Relaxed structures from a DFT study of S on Si's site at the single Shockley stacking fault (4,2) on (0001) in SiC (P63mc)

They can include metastable forms and reference structures, such as a clean host or a free molecule. Learned potentials proposed many of the starting structures, and made any amorphous part.

A guest at one site (C144SSi143), relaxed in r2SCAN:
288
Lattice="9.2357 -5.3322 0 0 10.6644 0 -1.5393 -0.8887 30.214" pbc="T T T"
Si 7.665 -2.684 0.008
Si 3.118 0.024 0.012
Si 9.231 -0.003 0
Si 1.579 2.689 0.012
Si 1.508 7.98 0.008
Si 4.613 7.996 0
S 0.489 0.282 0.189
C 4.624 -2.664 1.896
C 7.705 -2.671 1.898
C 0.049 0.028 1.904
C 3.107 0.004 1.902
C 6.169 -0.002 1.894
C 1.557 2.689 1.902
C 4.626 2.671 1.887
C 7.699 2.662 1.878
C 0.005 5.337 1.896
C 3.082 5.344 1.894
C 6.155 5.337 1.878
C 1.54 8.008 1.898
Si 6.16 -3.562 2.516
Si 1.597 -0.894 2.548
Si 4.64 -0.89 2.525
Si 7.704 -0.883 2.519
Si 0.024 1.83 2.548
Si 3.094 1.787 2.521
Si 6.165 1.78 2.509
Si 4.624 4.449 2.509
Si 7.681 4.435 2.463
Si 1.549 4.463 2.525
Si -0.005 7.116 2.516
Si 3.087 7.114 2.519
C 6.164 -3.552 4.405
C 1.551 -0.883 4.417
C 4.629 -0.886 4.412
C 7.705 -0.886 4.408
C 0.011 1.785 4.417
C 3.089 1.783 4.409
C 6.166 1.782 4.401
C 4.626 4.449 4.401
C 1.548 4.452 4.412
C 7.716 4.455 4.374
C 0.006 7.114 4.405
C 3.085 7.116 4.408
Si 7.702 -4.441 5.028
Si 3.094 -1.776 5.041
Si 6.167 -1.776 5.036
Si 1.553 0.897 5.041
Si 4.629 0.894 5.034
Si 7.702 0.894 5.032
Si 0.009 3.567 5.042
Si 3.089 3.562 5.034
Si 6.169 3.562 5.018
Si 1.545 6.229 5.036
Si 4.625 6.224 5.032
Si 0.004 8.891 5.028
C 7.703 -4.441 6.916
C 3.085 -1.773 6.925
C 6.164 -1.775 6.923
C 1.547 0.893 6.924
C 4.625 0.893 6.922
C 7.702 0.892 6.92
C 0.007 3.559 6.925
C 3.086 3.559 6.922
C 6.167 3.561 6.911
C 1.545 6.226 6.923
C 4.623 6.224 6.92
C 0.005 8.892 6.916
Si 4.626 2.671 7.55
Si 4.625 -2.664 7.555
Si 7.702 -2.664 7.553
Si 0.005 0.003 7.552
Si 3.086 0.004 7.556
Si 6.163 0.003 7.554
Si 1.547 2.671 7.556
Si 7.702 2.67 7.55
Si 0.005 5.337 7.555
Si 3.084 5.336 7.554
Si 6.163 5.335 7.55
Si 1.544 8.003 7.553
C 4.621 -2.664 9.447
C 7.7 -2.665 9.446
C 0.003 0.002 9.445
C 3.082 0.003 9.447
C 6.161 0.002 9.447
C 1.543 2.668 9.447
C 4.623 2.669 9.444
C 7.7 2.668 9.444
C 0.003 5.335 9.447
C 3.082 5.335 9.447
C 6.161 5.334 9.444
C 1.542 8.001 9.446
Si 7.699 -4.442 10.072
Si 3.081 -1.775 10.072
Si 6.16 -1.776 10.072
Si 1.542 0.891 10.072
Si 4.622 0.891 10.072
Si 7.699 0.891 10.072
Si 0.003 3.557 10.072
Si 3.082 3.557 10.072
Si 6.161 3.557 10.071
Si 1.542 6.223 10.072
Si 4.621 6.222 10.072
Si 0.002 8.889 10.072
C 7.697 -4.443 11.959
C 3.079 -1.777 11.959
C 6.158 -1.777 11.959
C 1.539 0.889 11.959
C 4.618 0.889 11.959
C 7.697 0.889 11.959
C 0 3.555 11.959
C 3.079 3.555 11.959
C 6.158 3.555 11.959
C 1.54 6.221 11.959
C 4.618 6.221 11.959
C 0 8.887 11.959
Si 6.157 -3.555 12.587
Si 1.539 -0.889 12.587
Si 4.618 -0.888 12.587
Si 7.696 -0.888 12.587
Si 0 1.777 12.587
Si 3.078 1.778 12.587
Si 6.157 1.778 12.587
Si 1.539 4.444 12.587
Si 4.618 4.444 12.587
Si 7.696 4.444 12.587
Si 0 7.11 12.587
Si 3.079 7.11 12.587
C 6.154 -3.556 14.475
C 1.536 -0.89 14.475
C 4.615 -0.89 14.475
C 7.694 -0.89 14.475
C -0.003 1.776 14.475
C 3.076 1.776 14.475
C 6.154 1.776 14.475
C 1.537 4.442 14.475
C 4.615 4.442 14.475
C 7.694 4.442 14.475
C -0.003 7.108 14.475
C 3.076 7.108 14.475
Si 4.615 -2.668 15.102
Si 7.693 -2.668 15.103
Si -0.003 -0.002 15.103
Si 3.075 -0.002 15.103
Si 6.154 -0.002 15.103
Si 1.536 2.664 15.102
Si 4.615 2.664 15.103
Si 7.693 2.664 15.103
Si -0.003 5.331 15.102
Si 3.075 5.331 15.103
Si 6.154 5.331 15.103
Si 1.536 7.997 15.103
C 4.612 -2.669 16.99
C 7.69 -2.669 16.99
C -0.006 -0.003 16.99
C 3.073 -0.003 16.99
C 6.151 -0.003 16.99
C 1.533 2.663 16.99
C 4.612 2.663 16.99
C 7.691 2.663 16.99
C -0.006 5.329 16.99
C 3.073 5.329 16.99
C 6.151 5.329 16.99
C 1.533 7.995 16.99
Si 7.69 -4.447 17.622
Si 3.072 -1.781 17.622
Si 6.151 -1.781 17.622
Si 1.533 0.885 17.622
Si 4.611 0.885 17.622
Si 7.69 0.885 17.622
Si -0.007 3.551 17.622
Si 3.072 3.551 17.622
Si 6.151 3.551 17.622
Si 1.533 6.217 17.622
Si 4.611 6.217 17.622
Si -0.006 8.883 17.622
C 7.687 -4.449 19.515
C 3.069 -1.783 19.515
C 6.148 -1.783 19.515
C 1.53 0.884 19.515
C 4.609 0.883 19.515
C 7.687 0.884 19.515
C 6.148 3.55 19.515
C -0.01 3.55 19.515
C 3.069 3.55 19.515
C 1.53 6.216 19.515
C 4.609 6.216 19.515
C -0.009 8.882 19.515
Si 4.608 -2.672 20.141
Si 7.686 -2.671 20.141
Si -0.01 -0.005 20.14
Si 3.069 -0.006 20.14
Si 6.148 -0.006 20.141
Si 1.529 2.661 20.14
Si 4.608 2.661 20.14
Si 7.687 2.661 20.141
Si -0.01 5.327 20.141
Si 3.069 5.327 20.141
Si 6.147 5.327 20.141
Si 1.529 7.993 20.141
C 4.605 -2.674 22.029
C 7.684 -2.673 22.028
C -0.013 -0.007 22.027
C 3.066 -0.008 22.026
C 6.145 -0.008 22.028
C 1.526 2.66 22.026
C 4.605 2.659 22.026
C 7.684 2.659 22.027
C -0.013 5.326 22.029
C 3.066 5.326 22.028
C 6.145 5.325 22.027
C 1.526 7.991 22.028
Si 6.144 -3.563 22.662
Si 1.526 -0.896 22.659
Si 4.606 -0.896 22.66
Si 7.684 -0.897 22.662
Si -0.013 1.77 22.659
Si 3.064 1.769 22.656
Si 6.144 1.77 22.66
Si 1.527 4.437 22.66
Si 4.604 4.436 22.66
Si 7.683 4.436 22.66
Si -0.013 7.103 22.662
Si 3.065 7.103 22.662
C 3.059 1.766 24.544
C 6.142 -3.565 24.556
C 1.523 -0.897 24.553
C 4.604 -0.897 24.553
C 7.682 -0.899 24.558
C -0.016 1.768 24.553
C 6.14 1.767 24.551
C 1.525 4.436 24.553
C 4.6 4.434 24.551
C 7.68 4.435 24.553
C -0.017 7.102 24.556
C 3.062 7.103 24.558
Si 4.604 -2.674 25.181
Si 7.682 -2.678 25.182
Si -0.016 -0.009 25.174
Si 3.064 -0.008 25.176
Si 6.142 -0.008 25.181
Si 1.525 2.658 25.176
Si 4.596 2.654 25.175
Si 7.675 2.657 25.181
Si -0.014 5.324 25.181
Si 3.064 5.324 25.181
Si 6.138 5.318 25.181
Si 1.522 7.992 25.182
C 4.592 2.651 27.044
C 4.604 -2.674 27.068
C 7.685 -2.682 27.08
C -0.015 -0.008 27.069
C 3.064 -0.011 27.062
C 6.145 -0.011 27.07
C 1.522 2.659 27.062
C 7.672 2.658 27.066
C -0.014 5.325 27.068
C 3.063 5.327 27.07
C 6.137 5.315 27.066
C 1.52 7.996 27.08
Si 7.671 -4.471 27.669
Si 3.069 -1.782 27.698
Si 6.144 -1.788 27.696
Si 1.535 0.886 27.69
Si 4.602 0.884 27.694
Si 7.682 0.884 27.696
Si -0.009 3.549 27.698
Si 3.066 3.544 27.693
Si 6.125 3.536 27.732
Si 1.523 6.215 27.696
Si 4.606 6.211 27.696
Si -0.037 8.879 27.669
C 6.048 3.492 29.542
C 7.72 -4.403 29.58
C 3.089 -1.786 29.585
C 6.164 -1.8 29.585
C 1.553 0.897 29.573
C 4.608 0.857 29.581
C 7.68 0.883 29.583
C -0.003 3.569 29.585
C 3.046 3.563 29.581
C 1.523 6.239 29.585
C 4.605 6.21 29.583
C 0.046 8.888 29.58
Si 4.622 -0.901 30.21
Si 3.09 1.784 30.199
Si 6.135 1.803 30.183
Si 4.629 4.412 30.183
Si 1.531 4.453 30.21

A guest at one site (C144SSi143), relaxed in r2SCAN:
288
Lattice="9.2357 -5.3322 0 0 10.6644 0 -1.5393 -0.8887 30.214" pbc="T T T"
Si 4.618 -2.664 -0.001
Si 3.079 0.034 0.008
Si 7.697 2.617 0.012
Si 4.618 2.668 -0.001
Si 6.157 5.366 0.008
Si 1.539 7.949 0.012
S 0 10.099 0.188
C 4.619 -2.675 1.896
C 7.691 -2.669 1.878
C 0 -0.059 1.904
C 3.07 -0.008 1.898
C 6.15 -0.012 1.893
C 7.686 2.637 1.902
C 1.545 2.663 1.878
C 4.617 2.657 1.896
C 0 5.32 1.887
C 3.087 5.321 1.893
C 6.166 5.324 1.898
C 1.551 7.969 1.902
Si 6.165 -3.556 2.515
Si 1.573 -0.939 2.547
Si 4.619 -0.901 2.519
Si 7.695 -0.899 2.509
Si 0 1.792 2.463
Si 3.072 1.776 2.515
Si 6.145 1.756 2.525
Si 1.542 4.433 2.509
Si 4.617 4.432 2.519
Si 7.663 4.394 2.547
Si 0 7.089 2.521
Si 3.091 7.088 2.525
C 6.159 -3.565 4.405
C 1.541 -0.904 4.417
C 4.616 -0.9 4.408
C 7.696 -0.901 4.401
C 0 1.752 4.374
C 3.078 1.768 4.405
C 6.154 1.763 4.412
C 1.54 4.432 4.401
C 4.62 4.433 4.408
C 7.696 4.428 4.417
C 0 7.096 4.409
C 3.082 7.096 4.412
Si 7.697 -4.452 5.027
Si 3.085 -1.794 5.041
Si 6.159 -1.787 5.032
Si 1.539 0.881 5.027
Si 4.615 0.877 5.036
Si 7.696 0.874 5.034
Si 0 3.538 5.018
Si 3.078 3.545 5.032
Si 6.151 3.539 5.041
Si 1.541 6.206 5.034
Si 4.622 6.21 5.036
Si 0 8.868 5.041
C 7.698 -4.452 6.916
C 3.079 -1.787 6.925
C 6.157 -1.786 6.92
C 1.538 0.88 6.916
C 4.616 0.879 6.923
C 7.696 0.878 6.921
C 0 3.541 6.911
C 3.079 3.546 6.92
C 6.157 3.545 6.925
C 1.54 6.21 6.921
C 4.62 6.212 6.923
C 0 8.876 6.924
Si 0 5.32 7.549
Si 4.62 -2.675 7.555
Si 7.697 -2.675 7.55
Si 0 -0.008 7.552
Si 3.078 -0.008 7.553
Si 6.157 -0.009 7.554
Si 1.539 2.657 7.55
Si 4.617 2.657 7.555
Si 7.697 2.655 7.555
Si 3.08 5.323 7.554
Si 6.159 5.324 7.553
Si 1.54 7.987 7.555
C 4.619 -2.672 9.447
C 7.697 -2.672 9.444
C 0 -0.006 9.445
C 3.078 -0.006 9.446
C 6.157 -0.006 9.446
C 1.539 2.66 9.444
C 4.618 2.66 9.447
C 7.697 2.66 9.447
C 0 5.325 9.444
C 3.079 5.326 9.446
C 6.159 5.327 9.446
C 1.54 7.992 9.447
Si 7.697 -4.449 10.072
Si 3.079 -1.783 10.072
Si 6.158 -1.783 10.072
Si 1.539 0.884 10.072
Si 4.618 0.883 10.072
Si 7.697 0.882 10.072
Si 0 3.549 10.071
Si 3.078 3.549 10.072
Si 6.158 3.549 10.072
Si 1.539 6.214 10.072
Si 4.619 6.215 10.072
Si 0 8.882 10.072
C 7.697 -4.446 11.959
C 3.079 -1.78 11.959
C 6.158 -1.78 11.959
C 1.54 0.886 11.959
C 4.618 0.886 11.959
C 7.697 0.886 11.959
C 0 3.552 11.959
C 3.079 3.552 11.959
C 6.158 3.552 11.959
C 1.539 6.218 11.959
C 4.618 6.218 11.959
C 0 8.885 11.959
Si 6.158 -3.557 12.587
Si 1.54 -0.89 12.587
Si 4.618 -0.891 12.587
Si 7.697 -0.891 12.587
Si 0 1.776 12.587
Si 3.079 1.776 12.587
Si 6.158 1.775 12.587
Si 1.54 4.441 12.587
Si 4.618 4.442 12.587
Si 7.697 4.442 12.587
Si 0 7.108 12.587
Si 3.079 7.108 12.587
C 6.158 -3.554 14.475
C 1.54 -0.888 14.475
C 4.618 -0.888 14.475
C 7.697 -0.888 14.475
C 0 1.779 14.475
C 3.079 1.778 14.475
C 6.158 1.778 14.475
C 1.54 4.445 14.475
C 4.618 4.445 14.475
C 7.697 4.445 14.475
C 0 7.111 14.475
C 3.079 7.111 14.475
Si 4.618 -2.665 15.102
Si 7.697 -2.664 15.103
Si 0 0.002 15.102
Si 3.079 0.002 15.102
Si 6.158 0.002 15.102
Si 1.54 2.668 15.102
Si 4.618 2.668 15.102
Si 7.697 2.668 15.102
Si 0 5.334 15.102
Si 3.079 5.334 15.102
Si 6.157 5.334 15.102
Si 1.54 8 15.102
C 4.618 -2.662 16.99
C 7.697 -2.661 16.99
C 0 0.005 16.99
C 3.079 0.005 16.989
C 6.157 0.005 16.99
C 1.54 2.671 16.99
C 4.618 2.671 16.989
C 7.697 2.671 16.989
C 0.001 5.337 16.99
C 3.079 5.337 16.989
C 6.158 5.337 16.99
C 1.54 8.003 16.989
Si 7.697 -4.438 17.622
Si 3.079 -1.772 17.622
Si 6.157 -1.772 17.622
Si 1.54 0.894 17.622
Si 4.618 0.894 17.622
Si 7.697 0.894 17.622
Si 0.001 3.56 17.622
Si 3.079 3.56 17.622
Si 6.157 3.56 17.622
Si 1.54 6.226 17.622
Si 4.618 6.226 17.622
Si 0 8.892 17.622
C 7.697 -4.435 19.515
C 3.079 -1.769 19.515
C 6.157 -1.769 19.515
C 1.54 0.897 19.515
C 4.618 0.897 19.515
C 7.697 0.897 19.515
C 0.001 3.563 19.515
C 3.079 3.563 19.515
C 6.157 3.563 19.515
C 1.54 6.23 19.515
C 4.618 6.229 19.515
C 0.001 8.895 19.515
Si 4.618 -2.657 20.141
Si 7.697 -2.657 20.14
Si 0 0.009 20.141
Si 3.079 0.009 20.141
Si 6.157 0.009 20.14
Si 1.54 2.675 20.141
Si 4.618 2.675 20.141
Si 7.697 2.675 20.14
Si 0.001 5.341 20.14
Si 3.079 5.341 20.141
Si 6.158 5.341 20.141
Si 1.54 8.007 20.141
C 4.617 -2.655 22.027
C 7.697 -2.654 22.026
C 0.001 0.012 22.027
C 3.079 0.012 22.029
C 6.156 0.012 22.025
C 1.541 2.678 22.027
C 4.618 2.678 22.028
C 7.697 2.678 22.027
C 0.002 5.345 22.025
C 3.079 5.344 22.029
C 6.157 5.344 22.027
C 1.54 8.01 22.028
Si 6.157 -3.542 22.66
Si 1.539 -0.876 22.662
Si 4.618 -0.877 22.66
Si 7.697 -0.874 22.656
Si 0.001 1.79 22.66
Si 3.08 1.79 22.662
Si 6.157 1.79 22.659
Si 1.54 4.455 22.66
Si 4.619 4.456 22.662
Si 7.697 4.457 22.66
Si 0.001 7.122 22.659
Si 3.078 7.122 22.662
C 7.697 -0.868 24.544
C 6.157 -3.538 24.55
C 1.538 -0.873 24.556
C 4.618 -0.875 24.553
C 0.001 1.795 24.55
C 3.081 1.792 24.558
C 6.158 1.793 24.553
C 1.54 4.457 24.553
C 4.62 4.459 24.556
C 7.697 4.459 24.553
C 0 7.125 24.553
C 3.077 7.125 24.558
Si 4.618 -2.652 25.181
Si 7.697 -2.644 25.175
Si -0.002 0.021 25.181
Si 3.079 0.013 25.181
Si 6.158 0.014 25.176
Si 1.54 2.68 25.181
Si 4.621 2.682 25.182
Si 7.697 2.682 25.174
Si 0 5.346 25.176
Si 3.079 5.346 25.181
Si 6.16 5.353 25.181
Si 1.537 8.014 25.182
C 7.697 -2.639 27.044
C 4.615 -2.653 27.07
C -0.005 0.023 27.066
C 3.079 0.013 27.068
C 6.155 0.015 27.062
C 1.543 2.679 27.07
C 4.626 2.681 27.08
C 7.697 2.68 27.069
C 0.003 5.348 27.062
C 3.079 5.345 27.068
C 6.162 5.355 27.066
C 1.532 8.014 27.08
Si 7.697 -4.409 27.732
Si 3.076 -1.764 27.696
Si 6.161 -1.764 27.693
Si 1.537 0.901 27.696
Si 4.619 0.897 27.697
Si 7.697 0.891 27.69
Si -0.003 3.568 27.693
Si 3.082 3.568 27.696
Si 6.169 3.588 27.669
Si 1.539 6.229 27.697
Si 4.621 6.233 27.696
Si -0.011 8.92 27.669
C 7.697 -4.32 29.542
C 3.056 -1.775 29.585
C 6.134 -1.756 29.581
C 1.537 0.903 29.583
C 4.605 0.881 29.585
C 7.697 0.87 29.573
C 6.135 3.512 29.58
C 0.024 3.577 29.581
C 3.102 3.557 29.585
C 1.553 6.214 29.585
C 4.621 6.235 29.583
C 0.023 8.844 29.58
Si 6.19 -3.552 30.183
Si 4.605 -0.889 30.21
Si -0.033 1.781 30.183
Si -1.539 4.428 30.199
Si 1.552 4.443 30.21
